Relaxed surfaces of N13Nb14Pt2 (R3m)

Miller indices refer to the conventional cell with roughly a = 2.9 Å, c = 132.3 Å. A slab's termination, or an adsorbate's site, needn't be the most stable one. Unless it was free, the lattice is the bulk crystal's, which may come from another functional.

A (0001) slab (N13Nb14Pt2), relaxed in RPBE:
29
Lattice="2.9686 0 0 -1.4843 2.5709 0 0 0 56.7863" pbc="T T F"
Pt 0 0 7.43
Nb 1.484 0.857 9.545
N 0 0 11.017
Nb 1.484 0.857 12.449
N 0 0 13.901
Nb 1.484 0.857 15.349
N 0 0 16.798
Nb 1.484 0.857 18.246
N 0 0 19.695
Nb 1.484 0.857 21.143
N 0 0 22.592
Nb 1.484 0.857 24.04
N 0 0 25.489
Nb 1.484 0.857 26.937
N 0 0 28.386
Nb 1.484 0.857 29.834
N 0 0 31.283
Nb 1.484 0.857 32.731
N 0 0 34.18
Nb 1.484 0.857 35.628
N 0 0 37.076
Nb 1.484 0.857 38.525
N 0 0 39.973
Nb 1.484 0.857 41.422
N 0 0 42.871
Nb 1.484 0.857 44.322
N 0 0 45.754
Nb 1.484 0.857 47.227
Pt 0 0 49.342

A (0001) slab with H added as an adsorbate (HN39Nb42Pt6), relaxed in RPBE with the first 81 atoms held:
88
Lattice="0 5.1417 0 -4.4529 2.5709 0 0 0 56.7863" pbc="T T F"
Pt 0 0 6.18
Pt -1.484 2.571 6.18
Pt -2.969 5.142 6.18
Nb -1.484 0.857 8.295
Nb -2.969 3.428 8.295
Nb 0 3.428 8.295
N 0 0 9.767
N -1.484 2.571 9.767
N -2.969 5.142 9.767
Nb -1.484 0.857 11.199
Nb -2.969 3.428 11.199
Nb 0 3.428 11.199
N 0 0 12.651
N -1.484 2.571 12.651
N -2.969 5.142 12.651
Nb -1.484 0.857 14.099
Nb -2.969 3.428 14.099
Nb 0 3.428 14.099
N 0 0 15.548
N -1.484 2.571 15.548
N -2.969 5.142 15.548
Nb -1.484 0.857 16.996
Nb -2.969 3.428 16.996
Nb 0 3.428 16.996
N 0 0 18.445
N -1.484 2.571 18.445
N -2.969 5.142 18.445
Nb -1.484 0.857 19.893
Nb -2.969 3.428 19.893
Nb 0 3.428 19.893
N 0 0 21.342
N -1.484 2.571 21.342
N -2.969 5.142 21.342
Nb -1.484 0.857 22.79
Nb -2.969 3.428 22.79
Nb 0 3.428 22.79
N 0 0 24.239
N -1.484 2.571 24.239
N -2.969 5.142 24.239
Nb -1.484 0.857 25.687
Nb -2.969 3.428 25.687
Nb 0 3.428 25.687
N 0 0 27.136
N -1.484 2.571 27.136
N -2.969 5.142 27.136
Nb -1.484 0.857 28.584
Nb -2.969 3.428 28.584
Nb 0 3.428 28.584
N 0 0 30.033
N -1.484 2.571 30.033
N -2.969 5.142 30.033
Nb -1.484 0.857 31.481
Nb -2.969 3.428 31.481
Nb 0 3.428 31.481
N 0 0 32.93
N -1.484 2.571 32.93
N -2.969 5.142 32.93
Nb -1.484 0.857 34.378
Nb -2.969 3.428 34.378
Nb 0 3.428 34.378
N 0 0 35.826
N -1.484 2.571 35.826
N -2.969 5.142 35.826
Nb -1.484 0.857 37.275
Nb -2.969 3.428 37.275
Nb 0 3.428 37.275
N 0 0 38.723
N -1.484 2.571 38.723
N -2.969 5.142 38.723
Nb -1.484 0.857 40.172
Nb -2.969 3.428 40.172
Nb 0 3.428 40.172
N 0 0 41.621
N -1.484 2.571 41.621
N -2.969 5.142 41.621
Nb -1.484 0.857 43.072
Nb -2.969 3.428 43.072
Nb 0 3.428 43.072
N 0 0 44.505
N -1.484 2.571 44.505
N -2.969 5.142 44.505
Nb -1.469 0.848 45.974
Nb -2.984 3.419 45.974
Nb 0 3.445 45.974
Pt -1.484 2.571 48.111
Pt -2.969 5.142 48.111
Pt 0 0 48.164
H 0 0 49.805

A (0001) slab with H added as an adsorbate (HN39Nb42Pt6), relaxed in RPBE with the first 81 atoms held:
88
Lattice="0 5.1417 0 -4.4529 2.5709 0 0 0 56.7863" pbc="T T F"
Pt 0 0 6.18
Pt -1.484 2.571 6.18
Pt -2.969 5.142 6.18
Nb -1.484 0.857 8.295
Nb -2.969 3.428 8.295
Nb 0 3.428 8.295
N 0 0 9.767
N -1.484 2.571 9.767
N -2.969 5.142 9.767
Nb -1.484 0.857 11.199
Nb -2.969 3.428 11.199
Nb 0 3.428 11.199
N 0 0 12.651
N -1.484 2.571 12.651
N -2.969 5.142 12.651
Nb -1.484 0.857 14.099
Nb -2.969 3.428 14.099
Nb 0 3.428 14.099
N 0 0 15.548
N -1.484 2.571 15.548
N -2.969 5.142 15.548
Nb -1.484 0.857 16.996
Nb -2.969 3.428 16.996
Nb 0 3.428 16.996
N 0 0 18.445
N -1.484 2.571 18.445
N -2.969 5.142 18.445
Nb -1.484 0.857 19.893
Nb -2.969 3.428 19.893
Nb 0 3.428 19.893
N 0 0 21.342
N -1.484 2.571 21.342
N -2.969 5.142 21.342
Nb -1.484 0.857 22.79
Nb -2.969 3.428 22.79
Nb 0 3.428 22.79
N 0 0 24.239
N -1.484 2.571 24.239
N -2.969 5.142 24.239
Nb -1.484 0.857 25.687
Nb -2.969 3.428 25.687
Nb 0 3.428 25.687
N 0 0 27.136
N -1.484 2.571 27.136
N -2.969 5.142 27.136
Nb -1.484 0.857 28.584
Nb -2.969 3.428 28.584
Nb 0 3.428 28.584
N 0 0 30.033
N -1.484 2.571 30.033
N -2.969 5.142 30.033
Nb -1.484 0.857 31.481
Nb -2.969 3.428 31.481
Nb 0 3.428 31.481
N 0 0 32.93
N -1.484 2.571 32.93
N -2.969 5.142 32.93
Nb -1.484 0.857 34.378
Nb -2.969 3.428 34.378
Nb 0 3.428 34.378
N 0 0 35.826
N -1.484 2.571 35.826
N -2.969 5.142 35.826
Nb -1.484 0.857 37.275
Nb -2.969 3.428 37.275
Nb 0 3.428 37.275
N 0 0 38.723
N -1.484 2.571 38.723
N -2.969 5.142 38.723
Nb -1.484 0.857 40.172
Nb -2.969 3.428 40.172
Nb 0 3.428 40.172
N 0 0 41.621
N -1.484 2.571 41.621
N -2.969 5.142 41.621
Nb -1.484 0.857 43.072
Nb -2.969 3.428 43.072
Nb 0 3.428 43.072
N 0 0 44.505
N -1.484 2.571 44.505
N -2.969 5.142 44.505
Nb -1.484 0.857 45.976
Nb -2.969 3.428 45.968
Nb 0 3.428 45.968
Pt -0.048 0.028 48.129
Pt -1.484 2.516 48.129
Pt -2.921 5.169 48.129
H -1.484 0.857 49.188

A (0001) slab with H added as an adsorbate (HN39Nb42Pt6), relaxed in RPBE with the first 81 atoms held:
88
Lattice="0 5.1417 0 -4.4529 2.5709 0 0 0 56.7863" pbc="T T F"
Pt 0 0 6.18
Pt -1.484 2.571 6.18
Pt -2.969 5.142 6.18
Nb -1.484 0.857 8.295
Nb -2.969 3.428 8.295
Nb 0 3.428 8.295
N 0 0 9.767
N -1.484 2.571 9.767
N -2.969 5.142 9.767
Nb -1.484 0.857 11.199
Nb -2.969 3.428 11.199
Nb 0 3.428 11.199
N 0 0 12.651
N -1.484 2.571 12.651
N -2.969 5.142 12.651
Nb -1.484 0.857 14.099
Nb -2.969 3.428 14.099
Nb 0 3.428 14.099
N 0 0 15.548
N -1.484 2.571 15.548
N -2.969 5.142 15.548
Nb -1.484 0.857 16.996
Nb -2.969 3.428 16.996
Nb 0 3.428 16.996
N 0 0 18.445
N -1.484 2.571 18.445
N -2.969 5.142 18.445
Nb -1.484 0.857 19.893
Nb -2.969 3.428 19.893
Nb 0 3.428 19.893
N 0 0 21.342
N -1.484 2.571 21.342
N -2.969 5.142 21.342
Nb -1.484 0.857 22.79
Nb -2.969 3.428 22.79
Nb 0 3.428 22.79
N 0 0 24.239
N -1.484 2.571 24.239
N -2.969 5.142 24.239
Nb -1.484 0.857 25.687
Nb -2.969 3.428 25.687
Nb 0 3.428 25.687
N 0 0 27.136
N -1.484 2.571 27.136
N -2.969 5.142 27.136
Nb -1.484 0.857 28.584
Nb -2.969 3.428 28.584
Nb 0 3.428 28.584
N 0 0 30.033
N -1.484 2.571 30.033
N -2.969 5.142 30.033
Nb -1.484 0.857 31.481
Nb -2.969 3.428 31.481
Nb 0 3.428 31.481
N 0 0 32.93
N -1.484 2.571 32.93
N -2.969 5.142 32.93
Nb -1.484 0.857 34.378
Nb -2.969 3.428 34.378
Nb 0 3.428 34.378
N 0 0 35.826
N -1.484 2.571 35.826
N -2.969 5.142 35.826
Nb -1.484 0.857 37.275
Nb -2.969 3.428 37.275
Nb 0 3.428 37.275
N 0 0 38.723
N -1.484 2.571 38.723
N -2.969 5.142 38.723
Nb -1.484 0.857 40.172
Nb -2.969 3.428 40.172
Nb 0 3.428 40.172
N 0 0 41.621
N -1.484 2.571 41.621
N -2.969 5.142 41.621
Nb -1.484 0.857 43.072
Nb -2.969 3.428 43.072
Nb 0 3.428 43.072
N 0 0 44.505
N -1.484 2.571 44.505
N -2.969 5.142 44.505
Nb -1.484 0.866 45.968
Nb -2.976 3.423 45.968
Nb -0.004 3.43 45.98
Pt -1.447 2.632 48.141
Pt -0.034 5.078 48.141
Pt -2.992 5.155 48.09
H -0.655 3.806 49.347

A (0001) slab with OH added as an adsorbate (HN39Nb42OPt6), relaxed in RPBE with the first 81 atoms held:
89
Lattice="0 5.1417 0 -4.4529 2.5709 0 0 0 56.7863" pbc="T T F"
Pt 0 0 6.18
Pt -1.484 2.571 6.18
Pt -2.969 5.142 6.18
Nb -1.484 0.857 8.295
Nb -2.969 3.428 8.295
Nb 0 3.428 8.295
N 0 0 9.767
N -1.484 2.571 9.767
N -2.969 5.142 9.767
Nb -1.484 0.857 11.199
Nb -2.969 3.428 11.199
Nb 0 3.428 11.199
N 0 0 12.651
N -1.484 2.571 12.651
N -2.969 5.142 12.651
Nb -1.484 0.857 14.099
Nb -2.969 3.428 14.099
Nb 0 3.428 14.099
N 0 0 15.548
N -1.484 2.571 15.548
N -2.969 5.142 15.548
Nb -1.484 0.857 16.996
Nb -2.969 3.428 16.996
Nb 0 3.428 16.996
N 0 0 18.445
N -1.484 2.571 18.445
N -2.969 5.142 18.445
Nb -1.484 0.857 19.893
Nb -2.969 3.428 19.893
Nb 0 3.428 19.893
N 0 0 21.342
N -1.484 2.571 21.342
N -2.969 5.142 21.342
Nb -1.484 0.857 22.79
Nb -2.969 3.428 22.79
Nb 0 3.428 22.79
N 0 0 24.239
N -1.484 2.571 24.239
N -2.969 5.142 24.239
Nb -1.484 0.857 25.687
Nb -2.969 3.428 25.687
Nb 0 3.428 25.687
N 0 0 27.136
N -1.484 2.571 27.136
N -2.969 5.142 27.136
Nb -1.484 0.857 28.584
Nb -2.969 3.428 28.584
Nb 0 3.428 28.584
N 0 0 30.033
N -1.484 2.571 30.033
N -2.969 5.142 30.033
Nb -1.484 0.857 31.481
Nb -2.969 3.428 31.481
Nb 0 3.428 31.481
N 0 0 32.93
N -1.484 2.571 32.93
N -2.969 5.142 32.93
Nb -1.484 0.857 34.378
Nb -2.969 3.428 34.378
Nb 0 3.428 34.378
N 0 0 35.826
N -1.484 2.571 35.826
N -2.969 5.142 35.826
Nb -1.484 0.857 37.275
Nb -2.969 3.428 37.275
Nb 0 3.428 37.275
N 0 0 38.723
N -1.484 2.571 38.723
N -2.969 5.142 38.723
Nb -1.484 0.857 40.172
Nb -2.969 3.428 40.172
Nb 0 3.428 40.172
N 0 0 41.621
N -1.484 2.571 41.621
N -2.969 5.142 41.621
Nb -1.484 0.857 43.072
Nb -2.969 3.428 43.072
Nb 0 3.428 43.072
N 0 0 44.505
N -1.484 2.571 44.505
N -2.969 5.142 44.505
Nb -1.469 0.848 45.973
Nb -2.984 3.419 45.973
Nb 0 3.444 45.971
Pt 0 0.004 48.121
Pt -1.488 2.571 48.087
Pt -2.965 5.142 48.087
O 0 4.932 50.177
H 0 0.652 50.628

A (0001) slab with OH added as an adsorbate (HN39Nb42OPt6), relaxed in RPBE with the first 81 atoms held:
89
Lattice="0 5.1417 0 -4.4529 2.5709 0 0 0 56.7863" pbc="T T F"
Pt 0 0 6.18
Pt -1.484 2.571 6.18
Pt -2.969 5.142 6.18
Nb -1.484 0.857 8.295
Nb -2.969 3.428 8.295
Nb 0 3.428 8.295
N 0 0 9.767
N -1.484 2.571 9.767
N -2.969 5.142 9.767
Nb -1.484 0.857 11.199
Nb -2.969 3.428 11.199
Nb 0 3.428 11.199
N 0 0 12.651
N -1.484 2.571 12.651
N -2.969 5.142 12.651
Nb -1.484 0.857 14.099
Nb -2.969 3.428 14.099
Nb 0 3.428 14.099
N 0 0 15.548
N -1.484 2.571 15.548
N -2.969 5.142 15.548
Nb -1.484 0.857 16.996
Nb -2.969 3.428 16.996
Nb 0 3.428 16.996
N 0 0 18.445
N -1.484 2.571 18.445
N -2.969 5.142 18.445
Nb -1.484 0.857 19.893
Nb -2.969 3.428 19.893
Nb 0 3.428 19.893
N 0 0 21.342
N -1.484 2.571 21.342
N -2.969 5.142 21.342
Nb -1.484 0.857 22.79
Nb -2.969 3.428 22.79
Nb 0 3.428 22.79
N 0 0 24.239
N -1.484 2.571 24.239
N -2.969 5.142 24.239
Nb -1.484 0.857 25.687
Nb -2.969 3.428 25.687
Nb 0 3.428 25.687
N 0 0 27.136
N -1.484 2.571 27.136
N -2.969 5.142 27.136
Nb -1.484 0.857 28.584
Nb -2.969 3.428 28.584
Nb 0 3.428 28.584
N 0 0 30.033
N -1.484 2.571 30.033
N -2.969 5.142 30.033
Nb -1.484 0.857 31.481
Nb -2.969 3.428 31.481
Nb 0 3.428 31.481
N 0 0 32.93
N -1.484 2.571 32.93
N -2.969 5.142 32.93
Nb -1.484 0.857 34.378
Nb -2.969 3.428 34.378
Nb 0 3.428 34.378
N 0 0 35.826
N -1.484 2.571 35.826
N -2.969 5.142 35.826
Nb -1.484 0.857 37.275
Nb -2.969 3.428 37.275
Nb 0 3.428 37.275
N 0 0 38.723
N -1.484 2.571 38.723
N -2.969 5.142 38.723
Nb -1.484 0.857 40.172
Nb -2.969 3.428 40.172
Nb 0 3.428 40.172
N 0 0 41.621
N -1.484 2.571 41.621
N -2.969 5.142 41.621
Nb -1.484 0.857 43.072
Nb -2.969 3.428 43.072
Nb 0 3.428 43.072
N 0 0 44.505
N -1.484 2.571 44.505
N -2.969 5.142 44.505
Nb -1.486 0.858 45.961
Nb -2.963 3.442 45.978
Nb -0.009 3.416 45.978
Pt -1.523 2.5 48.112
Pt -4.451 2.57 48.063
Pt -2.926 5.211 48.112
O -2.15 1.241 49.972
H -2.866 1.655 50.486

A (0001) slab with OH added as an adsorbate (HN39Nb42OPt6), relaxed in RPBE with the first 81 atoms held:
89
Lattice="0 5.1417 0 -4.4529 2.5709 0 0 0 56.7863" pbc="T T F"
Pt 0 0 6.18
Pt -1.484 2.571 6.18
Pt -2.969 5.142 6.18
Nb -1.484 0.857 8.295
Nb -2.969 3.428 8.295
Nb 0 3.428 8.295
N 0 0 9.767
N -1.484 2.571 9.767
N -2.969 5.142 9.767
Nb -1.484 0.857 11.199
Nb -2.969 3.428 11.199
Nb 0 3.428 11.199
N 0 0 12.651
N -1.484 2.571 12.651
N -2.969 5.142 12.651
Nb -1.484 0.857 14.099
Nb -2.969 3.428 14.099
Nb 0 3.428 14.099
N 0 0 15.548
N -1.484 2.571 15.548
N -2.969 5.142 15.548
Nb -1.484 0.857 16.996
Nb -2.969 3.428 16.996
Nb 0 3.428 16.996
N 0 0 18.445
N -1.484 2.571 18.445
N -2.969 5.142 18.445
Nb -1.484 0.857 19.893
Nb -2.969 3.428 19.893
Nb 0 3.428 19.893
N 0 0 21.342
N -1.484 2.571 21.342
N -2.969 5.142 21.342
Nb -1.484 0.857 22.79
Nb -2.969 3.428 22.79
Nb 0 3.428 22.79
N 0 0 24.239
N -1.484 2.571 24.239
N -2.969 5.142 24.239
Nb -1.484 0.857 25.687
Nb -2.969 3.428 25.687
Nb 0 3.428 25.687
N 0 0 27.136
N -1.484 2.571 27.136
N -2.969 5.142 27.136
Nb -1.484 0.857 28.584
Nb -2.969 3.428 28.584
Nb 0 3.428 28.584
N 0 0 30.033
N -1.484 2.571 30.033
N -2.969 5.142 30.033
Nb -1.484 0.857 31.481
Nb -2.969 3.428 31.481
Nb 0 3.428 31.481
N 0 0 32.93
N -1.484 2.571 32.93
N -2.969 5.142 32.93
Nb -1.484 0.857 34.378
Nb -2.969 3.428 34.378
Nb 0 3.428 34.378
N 0 0 35.826
N -1.484 2.571 35.826
N -2.969 5.142 35.826
Nb -1.484 0.857 37.275
Nb -2.969 3.428 37.275
Nb 0 3.428 37.275
N 0 0 38.723
N -1.484 2.571 38.723
N -2.969 5.142 38.723
Nb -1.484 0.857 40.172
Nb -2.969 3.428 40.172
Nb 0 3.428 40.172
N 0 0 41.621
N -1.484 2.571 41.621
N -2.969 5.142 41.621
Nb -1.484 0.857 43.072
Nb -2.969 3.428 43.072
Nb 0 3.428 43.072
N 0 0 44.505
N -1.484 2.571 44.505
N -2.969 5.142 44.505
Nb -2.969 3.44 45.973
Nb -0.009 3.421 45.972
Nb -1.475 5.992 45.972
Pt -1.515 2.549 48.088
Pt -2.969 5.188 48.089
Pt -4.423 7.691 48.088
O -2.969 6.813 49.849
H -2.969 6.736 50.819
